Relaxed point defects in AlSbTeCd (Pmn21)

Each is one defect in a periodic cell, named by the atoms that it adds and removes. Nearby atoms may have rearranged, and its site needn't be the most stable one. Unless it was free, the lattice is the bulk crystal's, which may come from another functional.

One Te vacancy (Al12Cd12Sb12Te11, charge +2), relaxed in r2SCAN+rVV10:
47
Lattice="0 8.9712 -6.3542 0 8.9712 6.3542 13.2854 0 0" pbc="T T T"
Sb 2.209 9.903 -4.99
Sb 11.076 9.903 -4.992
Sb 6.642 10.008 -4.929
Cd 10.646 12.148 -3.525
Cd 2.641 12.152 -3.529
Al 2.276 7.892 -3.251
Al 6.641 7.917 -3.303
Al 11.005 7.892 -3.252
Cd 6.644 12.139 -3.164
Sb 13.283 7.952 -1.853
Sb 4.466 7.938 -1.772
Sb 8.816 7.937 -1.772
Te 4.427 3.323 -1.45
Te 8.856 3.323 -1.451
Te 0 3.359 -1.452
Te 4.401 12.314 -1.403
Te 8.885 12.312 -1.4
Al 4.457 1.049 -0.101
Al 8.827 1.049 -0.101
Al 0 1.095 -0.118
Cd 13.281 5.817 -0.055
Al 4.456 9.994 -0.124
Al 8.827 9.992 -0.122
Cd 4.447 5.797 -0.034
Cd 8.832 5.796 -0.035
Cd 4.464 14.827 -0.034
Cd 8.818 14.829 -0.032
Al -0.001 9.564 0.179
Cd 13.283 15.227 0.228
Sb 2.27 10.003 1.414
Sb 6.641 10.003 1.395
Sb 11.014 10.002 1.414
Te 6.639 5.624 1.73
Te 2.196 5.702 1.712
Te 11.083 5.699 1.713
Te 2.251 14.587 1.719
Te 6.641 14.597 1.731
Te 11.031 14.586 1.72
Al 6.642 7.922 3.034
Al 2.269 7.947 3.125
Al 11.014 7.945 3.125
Cd 2.209 12.125 3.183
Cd 6.641 12.125 3.157
Cd 11.075 12.123 3.184
Sb -0.001 8.029 4.522
Sb 4.48 7.972 4.577
Sb 8.804 7.972 4.578

One Sb vacancy (Al12Cd12Sb11Te12, charge +3), relaxed in r2SCAN+rVV10:
47
Lattice="0 8.9712 -6.3542 0 8.9712 6.3542 13.2854 0 0" pbc="T T T"
Sb 6.644 9.948 -4.961
Sb 2.299 9.954 -4.965
Sb 10.984 9.953 -4.966
Al 6.642 7.918 -3.261
Cd 6.643 12.116 -3.284
Al 2.234 7.935 -3.241
Al 11.049 7.934 -3.24
Cd 2.322 12.092 -3.184
Cd 10.962 12.089 -3.184
Sb -0.001 7.957 -1.83
Sb 4.435 7.975 -1.766
Sb 8.847 7.976 -1.766
Te 0 12.244 -1.553
Te 0.001 3.359 -1.516
Te 4.492 12.287 -1.467
Te 8.792 12.289 -1.468
Te 4.492 3.369 -1.447
Te 8.796 3.372 -1.448
Al -0.001 9.978 -0.153
Al 4.483 1.113 -0.135
Al 8.802 1.114 -0.138
Cd 13.284 5.861 -0.084
Al 4.459 10.03 -0.102
Al 8.826 10.032 -0.102
Cd 4.504 14.726 -0.083
Cd 8.779 14.728 -0.085
Cd 4.453 5.833 -0.037
Cd 8.833 5.834 -0.036
Al -0.001 1.536 0.313
Cd -0.001 14.127 0.463
Sb 6.643 9.975 1.414
Sb 2.191 10.076 1.367
Sb 11.094 10.077 1.369
Te 2.175 5.61 1.717
Te 6.643 5.647 1.726
Te 11.108 5.609 1.72
Te 2.345 14.632 1.746
Te 6.642 14.628 1.726
Te 10.938 14.633 1.745
Al 2.727 7.916 2.714
Al 10.555 7.917 2.714
Al 6.639 7.916 3.068
Cd 6.644 12.141 3.09
Cd 2.319 12.148 3.197
Cd 10.968 12.15 3.196
Sb 4.474 7.963 4.63
Sb 8.804 7.965 4.627

One Sb vacancy (Al12Cd12Sb11Te12, charge -3), relaxed in r2SCAN+rVV10:
47
Lattice="0 8.9712 -6.3542 0 8.9712 6.3542 13.2854 0 0" pbc="T T T"
Sb 2.007 9.903 -5.155
Sb 11.278 9.9 -5.154
Sb 6.643 10.03 -4.873
Al 2.16 7.911 -3.368
Al 11.123 7.909 -3.366
Cd 2.068 12.081 -3.389
Cd 11.224 12.081 -3.39
Al 6.64 7.924 -3.216
Cd 6.646 12.139 -3.053
Sb 4.362 7.927 -1.776
Sb 8.919 7.925 -1.777
Sb 0 7.931 -1.748
Te 4.363 3.302 -1.448
Te 8.919 3.301 -1.446
Te 13.282 3.358 -1.444
Te 4.295 12.224 -1.449
Te 8.997 12.223 -1.447
Te 0.002 12.282 -1.413
Cd 13.282 15.352 -1.154
Al 4.4 1.015 -0.012
Al 8.885 1.012 -0.013
Cd 4.31 5.784 0.035
Cd 8.971 5.783 0.036
Al 0 9.996 -0.04
Al 4.332 9.959 -0.01
Al 8.954 9.957 -0.01
Cd 4.372 14.764 -0.005
Cd 8.91 14.763 -0.002
Cd 0.002 5.809 0.077
Sb 6.643 9.97 1.401
Te 1.993 14.682 1.512
Te 11.289 14.678 1.515
Sb 2.147 9.871 1.586
Sb 11.139 9.868 1.587
Te 6.64 5.632 1.731
Te 6.639 14.6 1.743
Te 2.181 5.792 1.913
Te 11.105 5.79 1.908
Cd 2.124 12.262 3.023
Cd 11.154 12.258 3.024
Al 6.641 7.92 3.118
Cd 6.642 12.106 3.216
Al 1.842 8.08 3.754
Al 11.441 8.077 3.755
Sb 4.437 7.967 4.614
Sb 8.847 7.964 4.613
Al -0.001 9.591 5.389

One Sb vacancy (Al12Cd12Sb11Te12, charge +1), relaxed in r2SCAN+rVV10:
47
Lattice="0 8.9712 -6.3542 0 8.9712 6.3542 13.2854 0 0" pbc="T T T"
Sb 6.64 9.956 -4.975
Sb 2.221 9.996 -4.895
Sb 11.065 9.998 -4.894
Al 2.246 7.87 -3.284
Al 6.642 7.907 -3.26
Al 11.038 7.871 -3.284
Cd 6.642 12.084 -3.226
Cd 2.1 12.046 -3.041
Cd 11.184 12.047 -3.038
Sb 0 7.913 -1.819
Sb 4.431 7.92 -1.757
Sb 8.853 7.92 -1.756
Te 4.406 3.326 -1.495
Te 8.882 3.327 -1.493
Te 4.444 12.26 -1.456
Te 8.839 12.26 -1.455
Te 0.002 3.111 -1.431
Te 0 12.445 -1.244
Al 0 10.011 -0.199
Cd 13.275 16.038 -0.177
Al 4.399 1.087 -0.079
Al 8.884 1.089 -0.076
Cd -0.001 5.729 -0.125
Al 4.443 9.993 -0.09
Al 8.843 9.993 -0.089
Al -0.001 0.797 -0.02
Cd 4.439 5.765 -0.021
Cd 8.845 5.765 -0.021
Cd 4.372 14.682 0.032
Cd 8.909 14.685 0.027
Sb 2.174 10.035 1.382
Sb 6.642 9.953 1.433
Sb 11.113 10.033 1.384
Te 2.025 14.664 1.579
Te 11.252 14.661 1.58
Te 6.642 14.609 1.712
Te 2.161 5.563 1.754
Te 6.642 5.627 1.757
Te 11.122 5.562 1.754
Al 2.683 7.882 2.763
Al 10.602 7.881 2.764
Al 6.642 7.903 3.12
Cd 6.645 12.137 3.132
Cd 2.167 12.224 3.108
Cd 11.122 12.22 3.111
Sb 4.461 7.915 4.675
Sb 8.823 7.919 4.674

One Sb vacancy (Al12Cd12Sb11Te12, charge +2, atomic moments summing to 0.3 μB), relaxed in r2SCAN+rVV10:
47
Lattice="0 8.9712 -6.3542 0 8.9712 6.3542 13.2854 0 0" pbc="T T T"
Sb 2.181 9.978 -5.013
Sb 11.093 9.983 -5.004
Sb 6.638 9.966 -4.946
Al 2.236 7.988 -3.272
Al 11.047 7.987 -3.269
Cd 6.639 12.14 -3.266
Al 6.642 7.942 -3.238
Cd 2.29 12.081 -3.229
Cd 10.992 12.088 -3.221
Sb -0.001 7.967 -1.833
Sb 4.423 7.986 -1.755
Sb 8.86 7.983 -1.753
Te 0.001 12.267 -1.536
Te 4.46 12.301 -1.473
Te 8.819 12.299 -1.471
Te 0 3.301 -1.447
Te 4.471 3.35 -1.422
Te 8.814 3.347 -1.427
Al 13.275 0.945 -0.199
Al 0.001 9.992 -0.151
Al 4.432 1.096 -0.064
Al 8.846 1.097 -0.062
Cd 13.284 5.83 -0.123
Al 4.451 10.046 -0.092
Al 8.833 10.044 -0.091
Cd 4.502 14.746 -0.081
Cd 8.79 14.745 -0.081
Cd 4.427 5.831 -0.029
Cd 8.857 5.824 -0.03
Cd 0.004 14.166 0.48
Sb 6.642 10.004 1.422
Sb 2.189 10.096 1.385
Sb 11.097 10.097 1.383
Te 2.155 5.639 1.733
Te 11.127 5.641 1.734
Te 6.642 5.669 1.724
Te 6.645 14.643 1.741
Te 2.358 14.645 1.768
Te 10.933 14.646 1.767
Al 2.676 7.942 2.764
Al 10.616 7.945 2.768
Al 6.646 7.939 3.076
Cd 6.64 12.16 3.129
Cd 2.259 12.161 3.236
Cd 11.029 12.161 3.234
Sb 4.481 7.988 4.635
Sb 8.809 7.989 4.636

One Sb vacancy (Al12Cd12Sb11Te12, charge -2, atomic moments summing to 0.4 μB), loosely relaxed in r2SCAN+rVV10:
47
Lattice="0 8.9712 -6.3542 0 8.9712 6.3542 13.2854 0 0" pbc="T T T"
Sb 1.944 9.845 -5.184
Sb 11.068 10.019 -4.958
Sb 6.559 10.02 -4.899
Al 2.134 7.864 -3.379
Al 11.081 7.903 -3.322
Cd 2.03 11.97 -3.342
Al 6.629 7.926 -3.225
Cd 11.186 12.208 -3.236
Cd 6.629 12.105 -3.054
Sb 4.351 7.923 -1.802
Sb 13.27 7.956 -1.756
Sb 8.89 7.92 -1.749
Te 4.369 3.259 -1.509
Te 8.921 3.343 -1.451
Te 13.224 3.354 -1.457
Te 4.281 12.184 -1.444
Te 8.938 12.241 -1.391
Te 0.033 12.374 -1.357
Cd 0.292 15.623 -1.262
Al 4.333 0.984 -0.074
Cd 4.469 5.741 -0.072
Al 0.002 10.024 -0.052
Al 8.798 1.068 -0.023
Al 4.339 9.925 -0.006
Al 8.955 9.95 0.009
Cd 4.377 14.696 0.024
Cd 8.907 14.791 0.023
Cd 9.004 5.801 0.08
Cd 13.248 5.823 0.051
Sb 6.648 9.95 1.4
Te 1.964 14.645 1.492
Te 11.328 14.76 1.464
Sb 2.139 9.819 1.587
Sb 11.16 9.919 1.601
Te 2.28 5.576 1.71
Te 6.682 5.606 1.749
Te 6.646 14.597 1.752
Te 11.151 5.863 1.968
Cd 2.102 12.212 3.034
Cd 11.115 12.346 2.971
Al 6.711 7.907 3.106
Cd 6.67 12.094 3.187
Al 2.165 7.708 3.381
Al 11.445 8.173 3.78
Sb 4.532 7.878 4.62
Sb 8.878 7.995 4.643
Al 12.94 9.761 5.763

One Sb vacancy (Al12Cd12Sb11Te12, charge -4, atomic moments summing to 0.4 μB), relaxed in r2SCAN+rVV10:
47
Lattice="0 8.9712 -6.3542 0 8.9712 6.3542 13.2854 0 0" pbc="T T T"
Sb 2.034 9.92 -5.092
Sb 11.251 9.921 -5.092
Sb 6.642 9.993 -4.926
Cd 2.096 12.105 -3.353
Cd 11.192 12.107 -3.355
Al 2.172 7.919 -3.333
Al 11.112 7.92 -3.332
Al 6.641 7.927 -3.225
Cd 6.644 12.146 -3.149
Sb 4.383 7.937 -1.761
Sb 8.9 7.937 -1.761
Sb -0.001 7.939 -1.734
Te 4.346 12.258 -1.46
Te 8.942 12.257 -1.46
Te 4.378 3.293 -1.442
Te 8.904 3.293 -1.443
Te 13.284 3.259 -1.432
Te 0.001 12.347 -1.423
Cd 13.281 15.415 -0.87
Al 0.001 10.052 -0.079
Al 4.374 0.971 -0.046
Al 8.911 0.972 -0.045
Cd 0 5.733 0.001
Cd 4.314 5.783 0.038
Cd 8.966 5.782 0.037
Al 4.345 9.991 -0.019
Al 8.941 9.991 -0.019
Cd 4.354 14.833 -0.037
Cd 8.93 14.833 -0.037
Sb 6.643 9.948 1.417
Sb 2.149 9.872 1.53
Sb 11.139 9.872 1.527
Te 2.041 14.658 1.592
Te 11.241 14.657 1.594
Te 6.64 5.674 1.737
Te 6.642 14.621 1.711
Te 2.156 5.766 1.857
Te 11.126 5.767 1.855
Cd 2.13 12.203 3.051
Cd 11.151 12.202 3.051
Al 6.643 7.937 3.226
Cd 6.64 12.113 3.182
Al 1.541 8.059 3.665
Al 11.743 8.059 3.664
Sb 4.278 7.978 4.518
Sb 9.007 7.979 4.519
Al 0 9.451 5.549

One Al vacancy (Al11Cd12Sb12Te12, charge -3), loosely relaxed in r2SCAN+rVV10:
47
Lattice="0 8.9712 -6.3542 0 8.9712 6.3542 13.2854 0 0" pbc="T T T"
Sb 1.924 9.949 -5.116
Sb 11.364 9.95 -5.115
Sb 6.645 9.974 -4.977
Al 2.208 8.044 -3.321
Al 11.082 8.042 -3.324
Cd 2.212 11.983 -3.296
Cd 11.076 11.977 -3.289
Al 6.644 7.952 -3.246
Cd 6.645 12.108 -3.209
Sb 0.001 7.977 -1.768
Sb 4.412 7.956 -1.765
Sb 8.878 7.956 -1.767
Te 4.398 3.284 -1.452
Te 8.891 3.284 -1.45
Te 0.003 12.314 -1.46
Te 4.407 12.292 -1.456
Te 8.88 12.291 -1.454
Te 0 3.186 -1.361
Cd 13.282 5.701 -0.199
Cd 0.004 14.9 -0.178
Al 0.001 10.038 -0.093
Al 4.41 10.015 -0.072
Al 8.878 10.013 -0.073
Al 4.298 1.026 0.038
Al 8.99 1.025 0.038
Cd 4.386 5.777 -0.036
Cd 8.9 5.778 -0.037
Cd 4.389 14.814 -0.032
Cd 8.901 14.813 -0.032
Sb 2.208 9.989 1.434
Sb 6.645 9.98 1.417
Sb 11.08 9.986 1.434
Te 2.174 5.614 1.709
Te 11.108 5.61 1.712
Te 6.643 5.662 1.726
Te 6.644 14.627 1.725
Te 2.18 14.658 1.722
Te 11.111 14.654 1.722
Al 2.09 7.884 3.109
Al 6.642 7.933 3.146
Al 11.197 7.88 3.108
Cd 6.646 12.125 3.188
Cd 2.079 12.18 3.173
Cd 11.207 12.177 3.172
Sb 4.38 7.997 4.578
Sb 8.906 7.996 4.576
Sb 0 8.235 4.689

One Al vacancy (Al11Cd12Sb12Te12, charge -2, atomic moments summing to 0.5 μB), relaxed in r2SCAN+rVV10:
47
Lattice="0 8.9712 -6.3542 0 8.9712 6.3542 13.2854 0 0" pbc="T T T"
Sb 1.982 9.891 -5.188
Sb 11.309 9.891 -5.185
Sb 6.645 9.979 -4.937
Cd 2.159 12.003 -3.394
Cd 11.126 12.002 -3.393
Al 2.209 8.009 -3.346
Al 11.075 8.01 -3.344
Al 6.643 7.933 -3.236
Cd 6.645 12.123 -3.189
Sb 0 7.997 -1.802
Sb 4.396 7.952 -1.769
Sb 8.889 7.952 -1.769
Te 0.001 12.288 -1.501
Te 4.355 12.269 -1.513
Te 8.932 12.271 -1.511
Te 4.413 3.302 -1.433
Te 8.879 3.303 -1.431
Te 0.002 3.208 -1.301
Cd 0 5.754 -0.195
Al 0.002 10.03 -0.093
Al 4.401 10.019 -0.084
Al 8.885 10.019 -0.083
Cd 0 14.779 -0.071
Cd 4.399 14.762 -0.061
Cd 8.887 14.765 -0.06
Al 4.366 1.034 0.014
Al 8.925 1.035 0.016
Cd 4.365 5.794 -0.009
Cd 8.921 5.795 -0.008
Sb 2.201 10.027 1.444
Sb 6.643 10.008 1.396
Sb 11.087 10.026 1.444
Te 6.643 5.656 1.715
Te 2.212 14.619 1.732
Te 6.643 14.621 1.712
Te 11.075 14.62 1.732
Te 2.14 5.693 1.76
Te 11.146 5.693 1.762
Al 6.644 7.938 3.089
Al 2.174 7.976 3.161
Al 11.115 7.977 3.162
Cd 6.647 12.142 3.188
Cd 2.081 12.178 3.232
Cd 11.209 12.177 3.23
Sb 4.442 7.988 4.599
Sb 8.846 7.99 4.599
Sb 0.003 8.109 4.758

One interstitial Te atom (Al12Cd12Sb12Te13, charge -2), loosely relaxed in r2SCAN+rVV10:
49
Lattice="0 8.9712 -6.3542 0 8.9712 6.3542 13.2854 0 0" pbc="T T T"
Sb 11.101 9.325 -4.998
Sb 6.681 9.979 -4.933
Sb 2.273 10.033 -4.845
Al 2.185 7.853 -3.312
Al 6.699 7.89 -3.276
Cd 11.03 11.425 -3.157
Cd 6.753 12.148 -3.241
Al 11.196 7.591 -3.122
Cd 2.286 12.19 -3.128
Te 8.252 3.327 -1.991
Sb 4.419 7.885 -1.865
Sb 8.914 7.844 -1.725
Sb 0.093 7.834 -1.644
Te 13.235 12.275 -1.559
Te 4.329 3.32 -1.511
Te 13.118 3.34 -1.385
Te 4.515 12.301 -1.431
Te 8.912 12.308 -1.432
Al 4.366 9.952 -0.208
Cd 13.171 14.842 -0.182
Al 8.837 1.377 -0.131
Cd 4.53 5.787 -0.064
Al 0.01 10.036 -0.138
Al 8.868 10.005 -0.144
Cd 4.326 14.859 -0.116
Cd 8.979 14.918 -0.1
Al 4.445 1.093 -0.047
Al 0.033 1.111 0.111
Cd 13.195 5.785 0.229
Cd 9.133 6.031 0.36
Te 10.06 3.483 0.779
Sb 6.573 9.808 1.212
Sb 11.089 10.116 1.328
Sb 2.209 10.037 1.362
Te 6.607 14.712 1.517
Te 2.116 14.576 1.633
Te 2.334 5.664 1.746
Te 11.105 14.403 1.718
Te 6.668 5.702 1.789
Te 11.375 5.997 2.33
Cd 6.194 12.107 2.611
Al 2.24 7.982 3.04
Al 6.682 7.978 3.127
Al 11.186 8.336 3.234
Cd 2.002 12.129 3.205
Cd 10.775 12.063 3.265
Sb 4.425 8.063 4.559
Sb 8.893 8.198 4.621
Sb 0.143 8.184 4.662

One interstitial Te atom (Al12Cd12Sb12Te13, charge -1, atomic moments summing to 0.5 μB), relaxed in r2SCAN+rVV10:
49
Lattice="0 8.9712 -6.3542 0 8.9712 6.3542 13.2854 0 0" pbc="T T T"
Sb 11.099 9.35 -5.035
Sb 2.26 10.028 -4.871
Sb 6.644 9.973 -4.938
Al 2.206 7.882 -3.303
Al 6.684 7.903 -3.273
Cd 6.728 12.129 -3.229
Cd 11.056 11.487 -3.083
Cd 2.299 12.173 -3.147
Al 11.188 7.695 -3.043
Te 8.326 3.399 -1.961
Sb 4.429 7.915 -1.836
Sb 8.882 7.881 -1.709
Sb 0.122 7.866 -1.632
Te 4.333 3.329 -1.488
Te 13.273 12.278 -1.531
Te 13.135 3.329 -1.396
Te 4.507 12.302 -1.426
Te 8.891 12.311 -1.414
Al 8.739 1.288 -0.205
Al 4.39 9.974 -0.17
Al 4.428 1.08 -0.064
Cd 4.503 5.799 -0.063
Al 0.035 10.043 -0.103
Al 8.86 10.02 -0.101
Cd 13.215 14.821 -0.133
Cd 4.32 14.853 -0.116
Cd 8.965 14.905 -0.077
Al 0.048 1.076 0.045
Cd 13.243 5.772 0.177
Cd 9.049 5.948 0.27
Te 10.032 3.282 0.78
Sb 6.588 9.871 1.283
Sb 11.1 10.123 1.345
Sb 2.228 10.043 1.388
Te 6.601 14.733 1.524
Te 2.32 5.655 1.749
Te 11.111 14.52 1.742
Te 2.145 14.588 1.668
Te 6.654 5.673 1.77
Te 11.269 5.972 2.148
Cd 6.188 12.18 2.679
Al 2.255 7.971 3.036
Al 6.675 7.956 3.109
Al 11.196 8.28 3.2
Cd 2.033 12.138 3.208
Cd 10.835 12.125 3.217
Sb 4.433 8.045 4.555
Sb 0.137 8.108 4.63
Sb 8.901 8.13 4.575

One interstitial Sb atom (Al12Cd12Sb13Te12, charge +1), loosely relaxed in r2SCAN+rVV10:
49
Lattice="0 8.9712 -6.3542 0 8.9712 6.3542 13.2854 0 0" pbc="T T T"
Sb 11.013 9.846 -5.289
Sb 2.17 9.968 -5.093
Sb 6.594 9.997 -5.068
Al 6.576 7.983 -3.352
Al 2.258 7.997 -3.338
Al 11.032 8.029 -3.3
Cd 2.089 12.091 -3.309
Cd 6.635 12.108 -3.311
Sb 0.015 8.135 -1.92
Sb 8.788 8.083 -1.878
Cd 11.146 12.253 -1.883
Sb 4.419 8.005 -1.814
Te 0.012 3.332 -1.602
Te 4.4 3.319 -1.56
Te 8.836 3.338 -1.606
Te 4.407 12.272 -1.557
Te 8.544 12.345 -1.205
Te 0.495 12.359 -0.932
Al 0.011 0.987 -0.338
Al 8.727 1.068 -0.29
Cd 8.606 5.84 -0.298
Cd 0.083 5.925 -0.299
Al 4.388 1.059 -0.206
Cd 4.405 5.794 -0.161
Al 4.41 10.037 -0.144
Al 0.067 9.939 0.007
Al 8.765 9.976 -0.029
Cd 4.389 14.688 -0.043
Cd 8.774 14.933 0.054
Cd 0.004 15.012 0.106
Te 10.973 5.798 1.299
Sb 2.284 9.853 1.434
Sb 6.56 9.916 1.412
Sb 11.05 9.923 1.358
Te 2.19 5.587 1.576
Te 6.591 5.603 1.633
Te 6.574 14.641 1.741
Te 11.029 14.691 1.731
Te 2.233 14.661 1.771
Sb 12.159 3.283 1.979
Al 2.312 7.776 3.031
Al 6.573 7.842 3.039
Al 11.056 7.859 3.038
Cd 2.208 12.088 3.023
Cd 11.083 12.117 3.039
Cd 6.599 12.111 3.053
Sb 0.045 7.859 4.413
Sb 8.813 7.916 4.479
Sb 4.435 7.868 4.603

One interstitial Sb atom (Al12Cd12Sb13Te12, charge -1), loosely relaxed in r2SCAN+rVV10:
49
Lattice="0 8.9712 -6.3542 0 8.9712 6.3542 13.2854 0 0" pbc="T T T"
Sb 11.073 8.604 -5.449
Sb 2.182 10.032 -4.979
Sb 6.679 10.033 -4.98
Al 2.204 7.986 -3.288
Al 6.655 7.985 -3.289
Cd 2.193 12.167 -3.244
Cd 6.66 12.169 -3.247
Al 11.073 7.679 -3.061
Cd 11.069 12.215 -2.708
Sb 4.43 8.012 -1.823
Sb 0.045 7.975 -1.71
Sb 8.815 7.978 -1.712
Te 0.172 3.388 -1.607
Te 8.69 3.389 -1.608
Te 4.429 3.357 -1.517
Te 4.428 12.367 -1.502
Te 0.148 12.415 -1.3
Te 8.706 12.415 -1.3
Al 4.429 10.081 -0.183
Al 4.431 1.098 -0.12
Al 8.935 1.168 -0.069
Al 13.214 1.164 -0.073
Cd 4.43 5.839 -0.119
Al 0.025 10.069 -0.077
Al 8.836 10.068 -0.076
Cd 4.426 14.885 -0.127
Cd 8.908 5.779 -0.011
Cd 13.238 5.777 -0.005
Cd 8.968 15.018 0.021
Cd 13.167 15.02 0.026
Sb 11.077 2.456 1.075
Sb 2.269 10.017 1.336
Sb 6.592 10.017 1.334
Sb 11.073 10.013 1.352
Te 2.223 14.741 1.631
Te 6.63 14.74 1.63
Te 2.245 5.656 1.664
Te 6.617 5.657 1.663
Te 11.07 5.746 1.833
Te 11.068 14.344 1.868
Al 2.243 7.953 2.979
Al 6.618 7.954 2.979
Cd 2.296 12.236 2.958
Cd 6.564 12.234 2.958
Al 11.071 8.034 3.083
Cd 11.075 11.944 3.307
Sb 4.43 8.044 4.501
Sb 0.074 8.092 4.486
Sb 8.785 8.097 4.49

One interstitial Sb atom (Al12Cd12Sb13Te12, charge -3), relaxed in r2SCAN+rVV10:
49
Lattice="0 8.9712 -6.3542 0 8.9712 6.3542 13.2854 0 0" pbc="T T T"
Sb 6.323 8.639 -5.752
Sb 11.257 9.769 -5.126
Sb 2.285 10.05 -4.95
Sb 8.031 10.788 -3.965
Cd 10.569 11.935 -3.372
Al 2.314 8.008 -3.254
Al 11.212 7.949 -3.233
Al 6.914 8.351 -3.206
Cd 2.192 12.202 -3.171
Cd 6.517 12.603 -2.69
Sb 4.581 8.155 -1.823
Sb 0.115 8.008 -1.733
Te 13.063 12.297 -1.652
Sb 9.032 7.953 -1.639
Te 0.054 3.238 -1.518
Te 4.491 3.317 -1.492
Te 8.962 3.209 -1.33
Te 4.218 12.561 -1.186
Te 8.908 12.618 -0.956
Al 4.29 0.959 -0.335
Al 0.155 0.922 -0.181
Cd 13.27 5.745 -0.159
Cd 4.547 5.914 -0.19
Al 13.25 10.143 -0.157
Al 4.424 10.149 -0.083
Al 8.903 10.133 -0.072
Cd 0.021 14.723 -0.123
Al 8.804 0.898 0.009
Cd 8.955 5.746 0.019
Cd 4.754 15.219 0.309
Cd 8.734 15.116 0.378
Sb 2.158 10.109 1.311
Sb 6.667 9.947 1.373
Sb 11.105 9.975 1.418
Te 2.26 5.571 1.487
Te 11.193 5.533 1.726
Te 6.642 5.695 1.682
Te 2.259 14.727 1.7
Te 11.198 14.634 1.803
Te 6.766 14.513 2.298
Al 2.116 7.891 2.734
Al 11.097 7.847 3.008
Al 6.587 7.929 3.082
Cd 11.05 12.121 3.146
Cd 2.288 12.227 3.091
Cd 6.82 11.926 3.239
Sb 4.183 7.858 4.296
Sb 0.077 7.884 4.441
Sb 8.908 7.911 4.506

One interstitial Sb atom (Al12Cd12Sb13Te12, charge -2, atomic moments summing to 0.4 μB), loosely relaxed in r2SCAN+rVV10:
49
Lattice="0 8.9712 -6.3542 0 8.9712 6.3542 13.2854 0 0" pbc="T T T"
Sb 11.071 8.61 -5.487
Sb 2.162 10.07 -4.978
Sb 6.696 10.074 -4.98
Al 2.199 8.007 -3.298
Al 6.663 8.01 -3.301
Cd 2.141 12.192 -3.2
Cd 6.723 12.191 -3.197
Al 11.075 7.868 -3.016
Cd 11.072 10.785 -2.577
Sb 4.432 8.054 -1.833
Sb 0.083 7.964 -1.672
Sb 8.778 7.974 -1.675
Te 0.154 3.425 -1.596
Te 8.704 3.432 -1.603
Te 4.426 3.39 -1.508
Te 4.43 12.382 -1.521
Te 8.9 12.437 -1.438
Te 13.249 12.431 -1.441
Al 4.43 10.115 -0.165
Cd 4.429 14.908 -0.153
Al 4.428 1.13 -0.101
Al 8.969 1.21 -0.075
Al 13.174 1.2 -0.073
Cd 4.432 5.884 -0.117
Al 0.025 10.146 -0.121
Al 8.838 10.152 -0.119
Cd 8.94 5.799 0.045
Cd 9.009 14.971 -0.02
Cd 13.136 14.966 -0.024
Cd 13.2 5.793 0.052
Sb 11.07 2.539 1.12
Sb 11.074 10.019 1.336
Sb 2.254 10.066 1.335
Sb 6.607 10.066 1.335
Te 2.212 14.765 1.602
Te 6.644 14.765 1.602
Te 2.257 5.684 1.681
Te 6.604 5.686 1.684
Te 11.067 5.68 1.885
Te 11.074 14.418 1.905
Al 2.228 7.995 2.979
Al 6.63 7.996 2.98
Al 11.07 8.017 3.049
Cd 2.283 12.276 2.971
Cd 6.566 12.277 2.971
Cd 11.074 11.97 3.274
Sb 0.058 8.111 4.49
Sb 4.428 8.093 4.494
Sb 8.8 8.116 4.492

Te in place of one Cd atom (Al12Cd11Sb12Te13, charge +1, atomic moments summing to 0.6 μB), relaxed in r2SCAN+rVV10:
48
Lattice="0 8.9712 -6.3542 0 8.9712 6.3542 13.2854 0 0" pbc="T T T"
Sb 2.268 9.904 -4.985
Sb 11.028 9.936 -4.975
Sb 6.646 9.99 -4.93
Cd 2.488 12.106 -3.366
Al 6.642 7.931 -3.259
Cd 10.942 12.113 -3.302
Al 2.23 7.93 -3.217
Al 11.046 8.017 -3.155
Cd 6.675 12.14 -3.189
Sb 4.445 7.975 -1.752
Te 0.097 12.038 -1.809
Sb 0.012 7.985 -1.738
Sb 8.822 8 -1.723
Te 0.009 3.273 -1.413
Te 4.453 3.329 -1.428
Te 8.834 3.328 -1.435
Te 4.472 12.324 -1.412
Te 8.879 12.338 -1.415
Te 12.946 14.607 -0.405
Al 4.472 1.029 -0.119
Al 8.82 1.038 -0.111
Al 4.448 10.036 -0.079
Al 8.823 10.063 -0.063
Al 0.004 1.028 -0.007
Cd 4.461 5.823 -0.038
Cd 8.847 5.821 -0.036
Cd 13.278 5.793 -0.045
Al 0.02 10.015 -0.038
Cd 4.344 14.804 0.027
Cd 8.883 14.817 0.026
Sb 2.238 10.017 1.426
Sb 6.634 9.995 1.445
Sb 11.061 10.032 1.398
Te 2.228 5.648 1.686
Te 6.653 5.63 1.724
Te 11.068 5.651 1.707
Te 6.614 14.64 1.717
Te 2.164 14.62 1.808
Te 10.953 14.674 1.964
Al 2.319 7.912 3.04
Al 11.009 7.939 3.028
Al 6.66 7.899 3.075
Cd 6.639 12.171 3.138
Cd 2.241 12.126 3.206
Cd 11.063 12.092 3.227
Sb 0.014 8.062 4.439
Sb 4.468 7.932 4.587
Sb 8.856 7.947 4.583
